Relaxed crystal structures

Au2CSe (Cmcm), relaxed in r2SCAN+rVV10:
{"group": "Cmcm", "cell": {"a": 2.658, "b": 51, "c": 4.118}, "sites": [["Au", "4c", 0, 0.055, 0.25], ["Au", "4c", 0, 0.6191, 0.25], ["Au", "4c", 0, 0.8489, 0.25], ["Au", "4c", 0, 0.9096, 0.25], ["C", "8f", 0, 0.25, 0.5812], ["Se", "4c", 0, 0.1836, 0.25], ["Se", "4c", 0, 0.9774, 0.25]]}

Au2Se (P4/nmm), relaxed in r2SCAN+rVV10:
{"group": "P4/nmm", "origin": 2, "cell": {"a": 5.706, "c": 4.42}, "sites": [["Au", "4d", 0, 0, 0], ["Se", "2c", 0.25, 0.25, 0.3431]]}

Au2CSe (P-1), relaxed in r2SCAN+rVV10:
{"group": "P-1", "cell": {"a": 4.232, "b": 6.483, "c": 55.884, "alpha": 91.01, "beta": 86.77, "gamma": 108.81}, "sites": [["Au", "2i", 0.2374, 0.0011, 0.0179], ["Au", "2i", 0.5737, 0.6662, 0.0182], ["Au", "2i", 0.9002, 0.3326, 0.0178], ["Au", "2i", 0.7139, 0.0031, 0.0541], ["Au", "2i", 0.0495, 0.6663, 0.0534], ["Au", "2i", 0.3711, 0.3302, 0.054], ["Au", "2i", 0.191, -0.0067, 0.0895], ["Au", "2i", 0.519, 0.6633, 0.0894], ["Au", "2i", 0.8531, 0.3425, 0.09], ["Au", "2i", 0.7044, 0.0022, 0.1236], ["Au", "2i", -0.0304, 0.6609, 0.1281], ["Au", "2i", 0.3501, 0.3354, 0.1263], ["Au", "2i", 0.3703, 0.6646, 0.1874], ["Au", "2i", 0.7102, 0.7434, 0.2496], ["Au", "2i", 0.0326, 0.8343, 0.3115], ["Au", "2i", 0.3439, -0.0795, 0.3734], ["Au", "2i", 0.5564, 0.2018, 0.2187], ["Au", "2i", 0.8743, 0.2897, 0.2804], ["Au", "2i", 0.19, 0.3778, 0.3432], ["Au", "2i", 0.5078, 0.4555, 0.406], ["Se", "2i", 0.3018, 0.9366, 0.1588], ["Se", "2i", 0.8293, -0.07, 0.21], ["Se", "2i", 0.1609, 0.02, 0.2717], ["Se", "2i", 0.481, 0.1116, 0.3341], ["Se", "2i", 0.7374, 0.153, 0.4032], ["Se", "2i", 0.9737, 0.3873, 0.1624], ["Se", "2i", 0.2695, 0.4664, 0.227], ["Se", "2i", 0.5852, 0.5573, 0.2895], ["Se", "2i", 0.9011, 0.6464, 0.3513], ["Se", "2i", 0.2149, 0.7259, 0.4119], ["C", "2i", 0.0292, 0, 0.4699], ["C", "2i", 0.229, 0.3999, 0.47], ["C", "2i", 0.4291, 0.8001, 0.4701], ["C", "2i", 0.6291, 0.1999, 0.4699], ["C", "2i", 0.8289, 0.5999, 0.4701], ["C", "2i", 0.3627, 0.0002, 0.47], ["C", "2i", 0.5627, 0.4, 0.4699], ["C", "2i", 0.7626, 0.8001, 0.47], ["C", "2i", 0.9627, 0.2001, 0.4699], ["C", "2i", 0.1625, 0.6001, 0.4701]]}

Au2CSe (P1), relaxed in r2SCAN+rVV10:
{"group": "P1", "cell": {"a": 7.411, "b": 7.416, "c": 29.814, "alpha": 85.82, "beta": 85.34, "gamma": 60.05}, "sites": [["Au", "1a", 0.143, 0.286, 0.167], ["Au", "1a", 0.3165, 0.5696, 0.1632], ["Au", "1a", 0.4101, 0.8743, 0.1621], ["Au", "1a", 0.6006, 0.1107, 0.1638], ["Au", "1a", 0.7424, 0.3846, 0.164], ["Au", "1a", 0.9054, 0.7121, 0.1591], ["Au", "1a", 0.3318, 0.3067, 0.2489], ["Au", "1a", 0.469, 0.5978, 0.2463], ["Au", "1a", 0.6186, 0.8799, 0.244], ["Au", "1a", 0.7601, 0.1662, 0.2439], ["Au", "1a", 0.8995, 0.4487, 0.2472], ["Au", "1a", 0.0452, 0.7412, 0.2406], ["Au", "1a", 0.1858, 0.0258, 0.2447], ["Au", "1a", 0.6241, 0.6566, 0.3254], ["Au", "1a", 0.7652, 0.9443, 0.3272], ["Au", "1a", 0.9084, 0.2232, 0.3399], ["Au", "1a", 0.0558, 0.5098, 0.3265], ["Au", "1a", 0.1912, 0.8075, 0.3259], ["Au", "1a", 0.3311, 0.0864, 0.3406], ["Au", "1a", 0.4882, 0.36, 0.3343], ["Au", "1a", 0.3053, 0.8194, 0.4521], ["Au", "1a", 0.8049, 0.8233, 0.4494], ["Au", "1a", 0.3395, 0.2775, 0.4257], ["Au", "1a", 0.8225, 0.2915, 0.4423], ["Au", "1a", 0.1159, 0.6145, 0.5779], ["Au", "1a", 0.6158, 0.6159, 0.5773], ["Au", "1a", 0.1162, 0.1146, 0.5775], ["Au", "1a", 0.6153, 0.1146, 0.5783], ["Au", "1a", 0.4247, 0.412, 0.7096], ["Au", "1a", 0.9243, 0.4119, 0.7097], ["Au", "1a", 0.4244, 0.9118, 0.7097], ["Au", "1a", 0.9247, 0.9117, 0.7095], ["Au", "1a", 0.2312, 0.2115, 0.8436], ["Au", "1a", 0.7314, 0.2113, 0.8435], ["Au", "1a", 0.2321, 0.7107, 0.843], ["Au", "1a", 0.7314, 0.711, 0.8427], ["Se", "1a", 0.3634, 0.3286, 0.1017], ["Se", "1a", 0.6942, 0.6618, 0.1057], ["Se", "1a", 0.4493, 1.0138, 0.487], ["Se", "1a", 0.9563, 0.9875, 0.4926], ["Se", "1a", 0.1535, 0.657, 0.4079], ["Se", "1a", 0.6542, 0.6421, 0.411], ["Se", "1a", 0.269, 0.7831, 0.6197], ["Se", "1a", 0.7677, 0.7821, 0.6201], ["Se", "1a", 0.4637, 0.4463, 0.5358], ["Se", "1a", 0.9638, 0.4472, 0.5353], ["Se", "1a", 0.0768, 0.5802, 0.7518], ["Se", "1a", 0.5765, 0.5802, 0.7519], ["Se", "1a", 0.272, 0.2439, 0.6675], ["Se", "1a", 0.7724, 0.2439, 0.6674], ["Se", "1a", 0.3832, 0.3812, 0.885], ["Se", "1a", 0.8823, 0.3819, 0.8848], ["Se", "1a", 0.0794, 0.0426, 0.8018], ["Se", "1a", 0.5787, 0.0433, 0.8018], ["C", "1a", 0.1616, 0.1173, -0.0043], ["C", "1a", 0.4951, 0.1174, -0.0051], ["C", "1a", 0.8283, 0.1173, -0.0044], ["C", "1a", 0.1616, 0.4507, -0.0047], ["C", "1a", 0.4951, 0.4507, -0.0049], ["C", "1a", 0.8282, 0.4505, -0.004], ["C", "1a", 0.1617, 0.7839, -0.0048], ["C", "1a", 0.4951, 0.7841, -0.0051], ["C", "1a", 0.8285, 0.7841, -0.0051], ["C", "1a", 0.2727, 0.2284, -0.0047], ["C", "1a", 0.6062, 0.2285, -0.0049], ["C", "1a", 0.9392, 0.2283, -0.0038], ["C", "1a", 0.2728, 0.5619, -0.0049], ["C", "1a", 0.6061, 0.5618, -0.0047], ["C", "1a", 0.9395, 0.5617, -0.0046], ["C", "1a", 0.2728, 0.8951, -0.0048], ["C", "1a", 0.6062, 0.8953, -0.0052], ["C", "1a", 0.9395, 0.8951, -0.0048]]}

Au2CSe (Amm2), relaxed in r2SCAN+rVV10:
{"group": "Amm2", "cell": {"a": 3.212, "b": 8.554, "c": 6.082}, "sites": [["C", "2a", 0, 0, 0], ["Se", "2a", 0, 0, 0.2994], ["Au", "4d", 0, 0.2202, 0.8964]]}

Au2CSe (P1), relaxed in r2SCAN+rVV10:
{"group": "P1", "cell": {"a": 4.239, "b": 6.483, "c": 55.923, "alpha": 91.73, "beta": 85.54, "gamma": 108.59}, "sites": [["Au", "1a", 0.32, 0, 0.874], ["Au", "1a", 0.9964, 0.3466, 0.8736], ["Au", "1a", 0.6995, 0.6991, 0.8735], ["Au", "1a", 0.8052, 0.0197, 0.9098], ["Au", "1a", 0.4669, 0.351, 0.9093], ["Au", "1a", 0.1312, 0.6798, 0.9097], ["Au", "1a", 0.2658, 0.0166, 0.9454], ["Au", "1a", 0.9307, 0.3515, 0.9453], ["Au", "1a", 0.5959, 0.6861, 0.9454], ["Au", "1a", 0.7281, 0.0199, 0.9812], ["Au", "1a", 0.3941, 0.3534, 0.981], ["Au", "1a", 0.0598, 0.6852, 0.9813], ["Au", "1a", 0.1913, 0.0216, 0.0169], ["Au", "1a", 0.5251, 0.6879, 0.0171], ["Au", "1a", 0.8548, 0.3533, 0.0169], ["Au", "1a", 0.6559, 0.0254, 0.053], ["Au", "1a", -0.0098, 0.6887, 0.0523], ["Au", "1a", 0.3149, 0.3531, 0.0529], ["Au", "1a", 0.1222, 1.0177, 0.0883], ["Au", "1a", 0.4494, 0.6878, 0.0882], ["Au", "1a", 0.7851, 0.3664, 0.0889], ["Au", "1a", 0.6272, 0.028, 0.1225], ["Au", "1a", 0.8894, 0.6866, 0.1267], ["Au", "1a", 0.2715, 0.3618, 0.125], ["Au", "1a", 0.273, 0.6942, 0.186], ["Au", "1a", 0.5985, 0.7757, 0.2481], ["Au", "1a", -0.0866, 0.8705, 0.3099], ["Au", "1a", 0.2276, 0.9656, 0.3717], ["Au", "1a", 0.5404, 0.0612, 0.4336], ["Au", "1a", 0.8517, 0.1568, 0.4954], ["Au", "1a", 0.1588, 0.251, 0.5573], ["Au", "1a", 0.4571, 0.3408, 0.619], ["Au", "1a", 0.4522, 0.2334, 0.2172], ["Au", "1a", 0.7598, 0.3246, 0.2788], ["Au", "1a", 0.0718, 0.4183, 0.3409], ["Au", "1a", 0.3842, 0.5133, 0.4027], ["Au", "1a", 0.6951, 0.6085, 0.4645], ["Au", "1a", 0.0044, 0.7034, 0.5263], ["Au", "1a", 0.3083, 0.796, 0.5888], ["Au", "1a", 0.6147, 0.8773, 0.6517], ["Se", "1a", 0.2118, 0.9648, 0.1574], ["Se", "1a", 0.7252, 0.96, 0.2085], ["Se", "1a", 0.0449, 0.0527, 0.2699], ["Se", "1a", 0.3594, 0.1479, 0.3317], ["Se", "1a", 0.6727, 0.2433, 0.3935], ["Se", "1a", -0.0152, 0.3392, 0.4554], ["Se", "1a", 0.2952, 0.4346, 0.5174], ["Se", "1a", 0.6009, 0.5294, 0.5797], ["Se", "1a", -0.159, 0.5727, 0.6489], ["Se", "1a", 0.8841, 0.4149, 0.1611], ["Se", "1a", 0.1633, 0.4984, 0.2257], ["Se", "1a", 0.4687, 0.5926, 0.2881], ["Se", "1a", 0.7822, 0.6877, 0.3499], ["Se", "1a", 0.0956, 0.7833, 0.4117], ["Se", "1a", 0.4076, 0.879, 0.4736], ["Se", "1a", 0.7168, 0.9739, 0.5353], ["Se", "1a", 0.0198, 0.066, 0.597], ["Se", "1a", 0.326, 0.151, 0.6576], ["Se", "1a", 0.6031, 0.1839, 0.8364], ["Se", "1a", 0.4454, 0.5046, 0.8374], ["C", "1a", -0.0694, 0.0277, 0.7158], ["C", "1a", 0.1309, 0.4277, 0.7156], ["C", "1a", 0.3307, 0.8277, 0.7157], ["C", "1a", 0.5307, 0.2278, 0.7159], ["C", "1a", 0.7307, 0.6277, 0.7157], ["C", "1a", 0.2642, 0.028, 0.7159], ["C", "1a", 0.4644, 0.4281, 0.7157], ["C", "1a", 0.6644, 0.828, 0.7157], ["C", "1a", 0.8643, 0.2281, 0.7158], ["C", "1a", 0.0645, 0.628, 0.7156], ["C", "1a", 0.8621, 0.0318, 0.7758], ["C", "1a", 0.0621, 0.4319, 0.7758], ["C", "1a", 0.2621, 0.8319, 0.7759], ["C", "1a", 0.4621, 0.2319, 0.7758], ["C", "1a", 0.6622, 0.6319, 0.7758], ["C", "1a", 0.5285, 0.0315, 0.7758], ["C", "1a", 0.7286, 0.4316, 0.7758], ["C", "1a", -0.0716, 0.8316, 0.7759], ["C", "1a", 0.1285, 0.2316, 0.7758], ["C", "1a", 0.3285, 0.6316, 0.7758]]}

Au2CSe (P1), relaxed in r2SCAN+rVV10:
{"group": "P1", "cell": {"a": 4.248, "b": 6.501, "c": 55.296, "alpha": 90.68, "beta": 84.46, "gamma": 108.51}, "sites": [["Au", "1a", 0.805, 0.017, 0.9105], ["Au", "1a", 0.471, 0.3496, 0.9105], ["Au", "1a", 0.1381, 0.6836, 0.9105], ["Au", "1a", 0.256, 0.0101, 0.9461], ["Au", "1a", 0.9233, 0.3441, 0.9461], ["Au", "1a", 0.5916, 0.6771, 0.946], ["Au", "1a", 0.7084, 0.0034, 0.9821], ["Au", "1a", 0.3747, 0.3379, 0.9821], ["Au", "1a", 0.0424, 0.6707, 0.9823], ["Au", "1a", 0.1595, -0.0018, 0.0182], ["Au", "1a", 0.4971, 0.6645, 0.0184], ["Au", "1a", 0.8232, 0.3301, 0.0182], ["Au", "1a", 0.613, -0.0058, 0.0546], ["Au", "1a", 0.9499, 0.6577, 0.0539], ["Au", "1a", 0.272, 0.3215, 0.0545], ["Au", "1a", 0.0681, -0.0219, 0.0901], ["Au", "1a", 0.3948, 0.6483, 0.0902], ["Au", "1a", 0.7313, 0.3279, 0.0907], ["Au", "1a", 0.5614, -0.018, 0.1245], ["Au", "1a", 0.8179, 0.639, 0.1291], ["Au", "1a", 0.2049, 0.3134, 0.1271], ["Au", "1a", 0.1871, 0.632, 0.1887], ["Au", "1a", 0.4921, 0.6974, 0.2515], ["Au", "1a", 0.7878, 0.7758, 0.3138], ["Au", "1a", 0.083, 0.8547, 0.3762], ["Au", "1a", 0.3777, -0.0658, 0.4386], ["Au", "1a", 0.6727, 0.014, 0.501], ["Au", "1a", -0.0328, 0.0938, 0.5634], ["Au", "1a", 0.2599, 0.1708, 0.6258], ["Au", "1a", 0.4935, 0.2638, 0.6897], ["Au", "1a", 0.3553, 0.1633, 0.2203], ["Au", "1a", 0.6436, 0.2382, 0.2824], ["Au", "1a", -0.0632, 0.3155, 0.3451], ["Au", "1a", 0.2307, 0.3946, 0.4074], ["Au", "1a", 0.525, 0.4739, 0.4698], ["Au", "1a", -0.1805, 0.5535, 0.5323], ["Au", "1a", 0.1128, 0.6324, 0.595], ["Au", "1a", 0.4193, 0.7123, 0.6572], ["Au", "1a", 0.6736, 0.9124, 0.7269], ["Au", "1a", 0.2682, 0.4996, 0.7325], ["Se", "1a", 0.1347, 0.9089, 0.1598], ["Se", "1a", 0.6296, 0.8919, 0.2114], ["Se", "1a", -0.0699, -0.0316, 0.2734], ["Se", "1a", 0.2255, 0.0472, 0.3357], ["Se", "1a", 0.5202, 0.1265, 0.3981], ["Se", "1a", 0.8149, 0.2062, 0.4605], ["Se", "1a", 0.11, 0.2863, 0.5229], ["Se", "1a", 0.4041, 0.366, 0.5854], ["Se", "1a", 0.6957, 0.4352, 0.6485], ["Se", "1a", -0.1323, 0.5985, 0.7106], ["Se", "1a", 0.807, 0.3604, 0.1635], ["Se", "1a", 0.0652, 0.4262, 0.2288], ["Se", "1a", 0.3513, 0.5041, 0.2919], ["Se", "1a", 0.6459, 0.5828, 0.3543], ["Se", "1a", -0.0595, 0.6622, 0.4167], ["Se", "1a", 0.2354, 0.7419, 0.4791], ["Se", "1a", 0.5303, 0.8218, 0.5415], ["Se", "1a", -0.1777, -0.0992, 0.6038], ["Se", "1a", 0.1099, -0.029, 0.6656], ["Se", "1a", 0.2703, 0.1117, 0.7326], ["C", "1a", 0.902, 0.0878, 0.7918], ["C", "1a", 0.1028, 0.488, 0.7913], ["C", "1a", 0.3022, 0.8879, 0.7917], ["C", "1a", 0.5023, 0.2878, 0.7917], ["C", "1a", 0.7027, 0.688, 0.7914], ["C", "1a", 0.2357, 0.0882, 0.7919], ["C", "1a", 0.4368, 0.4882, 0.7914], ["C", "1a", 0.6359, 0.8882, 0.7917], ["C", "1a", 0.8359, 0.288, 0.7916], ["C", "1a", 0.0363, 0.6885, 0.7914], ["C", "1a", 0.8213, 0.0744, 0.8524], ["C", "1a", 0.0217, 0.4742, 0.8523], ["C", "1a", 0.2217, 0.8745, 0.8523], ["C", "1a", 0.4213, 0.2743, 0.8524], ["C", "1a", 0.6219, 0.6744, 0.8523], ["C", "1a", 0.4876, 0.074, 0.8523], ["C", "1a", 0.688, 0.4742, 0.8524], ["C", "1a", 0.8878, 0.8739, 0.8524], ["C", "1a", 0.0877, 0.2742, 0.8523], ["C", "1a", 0.288, 0.674, 0.8524]]}

Au21C10Se10 (P1), no spin, relaxed in r2SCAN+rVV10:
{"group": "P1", "cell": {"a": 4.239, "b": 6.467, "c": 29.399, "alpha": 91.28, "beta": 84.03, "gamma": 108.66}, "sites": [["Au", "1a", 0.709, 0.005, 0.9637], ["Au", "1a", 0.3936, 0.3568, 0.9628], ["Au", "1a", 0.0877, 0.7039, 0.9632], ["Au", "1a", 0.1812, 0.0209, 0.032], ["Au", "1a", 0.5072, 0.6807, 0.0324], ["Au", "1a", 0.8422, 0.3499, 0.0311], ["Au", "1a", 0.6277, 0.0142, 0.1008], ["Au", "1a", 0.9588, 0.6793, 0.0995], ["Au", "1a", 0.2856, 0.343, 0.1004], ["Au", "1a", 0.0779, 0.0016, 0.1682], ["Au", "1a", 0.4029, 0.67, 0.1682], ["Au", "1a", 0.7398, 0.35, 0.1692], ["Au", "1a", 0.5678, 0.0055, 0.2332], ["Au", "1a", 0.8283, 0.6627, 0.2418], ["Au", "1a", 0.212, 0.3382, 0.2386], ["Au", "1a", 0.1875, 0.6617, 0.3547], ["Au", "1a", 0.4786, 0.7332, 0.4735], ["Au", "1a", 0.7496, 0.8143, 0.5912], ["Au", "1a", 0.3504, 0.1953, 0.4143], ["Au", "1a", 0.6174, 0.2754, 0.5334], ["Au", "1a", -0.109, 0.3449, 0.6547], ["Se", "1a", 0.1388, 0.9368, 0.2999], ["Se", "1a", 0.6296, 0.9238, 0.3979], ["Se", "1a", -0.0877, 0.0086, 0.5163], ["Se", "1a", 0.1169, 0.0388, 0.6494], ["Se", "1a", 0.8091, 0.3856, 0.3071], ["Se", "1a", 0.0567, 0.459, 0.4302], ["Se", "1a", 0.3207, 0.542, 0.5494], ["Se", "1a", 0.6062, 0.622, 0.6655], ["Se", "1a", 1.0238, 0.198, 0.893], ["Se", "1a", 0.8683, 0.5194, 0.8929], ["C", "1a", 0.1762, 0.4855, 0.7765], ["C", "1a", 0.3764, 0.8855, 0.7763], ["C", "1a", 0.5762, 0.2855, 0.7764], ["C", "1a", 0.7761, 0.6856, 0.7768], ["C", "1a", -0.0236, 0.0854, 0.7762], ["C", "1a", 0.5095, 0.4858, 0.7768], ["C", "1a", 0.7097, 0.8858, 0.7766], ["C", "1a", -0.0901, 0.2857, 0.7762], ["C", "1a", 0.1097, 0.6859, 0.7765], ["C", "1a", 0.31, 0.0858, 0.7761]]}

Au2CSe (Pc), relaxed in r2SCAN+rVV10:
{"group": "Pc", "cell": {"a": 27.023, "b": 4.282, "c": 7.404, "beta": 94.38}, "sites": [["Au", "2a", 0, 0.0021, 0], ["Au", "2a", 0.0053, 0.4939, 0.7514], ["Au", "2a", 0.1007, 0.0027, 0.0268], ["Au", "2a", 0.2039, 0.0062, 0.0582], ["Au", "2a", 0.3016, 0.4971, 0.3542], ["Au", "2a", 0.4016, 0.0033, 0.1476], ["Au", "2a", 0.498, 0.4837, 0.4538], ["Au", "2a", 0.7443, 0.5006, 0.6787], ["Au", "2a", 0.8378, 0.007, 0.9545], ["Au", "2a", 0.8448, 0.4983, 0.7061], ["Au", "2a", 0.9199, 0.004, 0.2273], ["Au", "2a", 0.9238, 0.4954, 0.4785], ["C", "2a", 0.6205, 0.0835, 0.8949], ["C", "2a", 0.6206, 0.0834, 0.2282], ["C", "2a", 0.6205, 0.0829, 0.5615], ["C", "2a", 0.6207, 0.4166, 0.2283], ["C", "2a", 0.6205, 0.4163, 0.5615], ["C", "2a", 0.6203, 0.4167, 0.8947], ["Se", "2a", 0.0978, 0.3718, 0.775], ["Se", "2a", 0.2076, 0.3776, 0.3126], ["Se", "2a", 0.3058, 0.1138, 0.607], ["Se", "2a", 0.3954, 0.3844, 0.894], ["Se", "2a", 0.4957, 0.1254, 0.1946], ["Se", "2a", 0.7453, 0.1311, 0.9287]]}
